Relaxed structures: Ti2Si

In Ti2Si, a fraction x of the Ti atoms was replaced by Mo. Every composition used one cell of 6 atoms with 4 of these sites, and the atoms and the lattice relaxed.

Ti2Si (I4/mcm), relaxed in vdW-DF3-opt1 (Quantum ESPRESSO):
{"group": "I4/mcm", "cell": {"a": 6.094, "c": 4.919}, "sites": [["Si", "4a", 0, 0, 0.25], ["Ti", "8h", 0.1528, 0.3472, 0.5]]}

Ti2Si (I4/mcm), relaxed in r2SCAN+D3(BJ)+SOC (our DFT code):
{"group": "I4/mcm", "cell": {"a": 6.093, "c": 4.891}, "sites": [["Si", "4a", 0, 0, 0.25], ["Ti", "8h", 0.1534, 0.3466, 0.5]]}

Ti3MoSi2 (Fmm2), relaxed in vdW-DF3-opt1 (Quantum ESPRESSO):
{"group": "Fmm2", "cell": {"a": 4.954, "b": 8.389, "c": 8.595}, "sites": [["Mo", "4a", 0, 0, 0.8454], ["Si", "8b", 0.25, 0.25, 0.2506], ["Ti", "4a", 0, 0, 0.1515], ["Ti", "8c", 0, 0.1591, 0.5009]]}

TiMoSi (Ima2), relaxed in LDA (VASP):
{"group": "Ima2", "cell": {"a": 4.922, "b": 5.93, "c": 5.876}, "sites": [["Mo", "4b", 0.25, 0.668, 0.4091], ["Si", "4a", 0, 0, 0.2459], ["Ti", "4b", 0.25, 0.1546, 0.595]]}

TiMoSi (Ima2), relaxed in vdW-DF3-opt1 (Quantum ESPRESSO):
{"group": "Ima2", "cell": {"a": 4.961, "b": 5.985, "c": 5.93}, "sites": [["Mo", "4b", 0.25, 0.6685, 0.4092], ["Si", "4a", 0, 0, 0.2457], ["Ti", "4b", 0.25, 0.1545, 0.5951]]}

TiMoSi (Ima2), relaxed in r2SCAN+D3(BJ)+SOC (our DFT code):
{"group": "Ima2", "cell": {"a": 4.922, "b": 5.986, "c": 5.928}, "sites": [["Mo", "4b", 0.25, 0.6694, 0.4102], ["Si", "4a", 0, 0, 0.2458], ["Ti", "4b", 0.25, 0.156, 0.594]]}

TiMoSi (Ima2), relaxed in HSE06 (our DFT code):
{"group": "Ima2", "cell": {"a": 4.927, "b": 6.01, "c": 5.928}, "sites": [["Mo", "4b", 0.25, 0.6716, 0.4108], ["Si", "4a", 0, 0, 0.2455], ["Ti", "4b", 0.25, 0.1571, 0.5937]]}

TiMo3Si2 (Fmm2), relaxed in PBEsol (our DFT code):
{"group": "Fmm2", "cell": {"a": 4.939, "b": 8.407, "c": 8.302}, "sites": [["Mo", "4a", 0, 0, 0.3358], ["Mo", "8c", 0, 0.1574, 0.0024], ["Si", "8b", 0.25, 0.25, 0.2519], ["Ti", "4a", 0, 0, 0.6556]]}

TiMo3Si2 (Fmm2), relaxed in vdW-DF3-opt1 (Quantum ESPRESSO):
{"group": "Fmm2", "cell": {"a": 4.959, "b": 8.43, "c": 8.321}, "sites": [["Mo", "4a", 0, 0, 0.3363], ["Mo", "8c", 0, 0.1568, 0.0024], ["Si", "8b", 0.25, 0.25, 0.2519], ["Ti", "4a", 0, 0, 0.655]]}

TiMo3Si2 (Fmm2), relaxed in HSE06 (our DFT code):
{"group": "Fmm2", "cell": {"a": 4.942, "b": 8.409, "c": 8.317}, "sites": [["Mo", "4a", 0, 0, 0.3328], ["Mo", "8c", 0, 0.1587, 0.0033], ["Si", "8b", 0.25, 0.25, 0.2524], ["Ti", "4a", 0, 0, 0.6558]]}

Mo2Si (I4/mcm), relaxed in vdW-DF3-opt1 (Quantum ESPRESSO):
{"group": "I4/mcm", "cell": {"a": 5.927, "c": 4.911}, "sites": [["Mo", "8h", 0.1562, 0.3438, 0], ["Si", "4a", 0, 0, 0.25]]}

Mo2Si (I4/mcm), relaxed in r2SCAN+D3(BJ)+SOC (our DFT code):
{"group": "I4/mcm", "cell": {"a": 5.909, "c": 4.894}, "sites": [["Mo", "8h", 0.1577, 0.3423, 0], ["Si", "4a", 0, 0, 0.25]]}
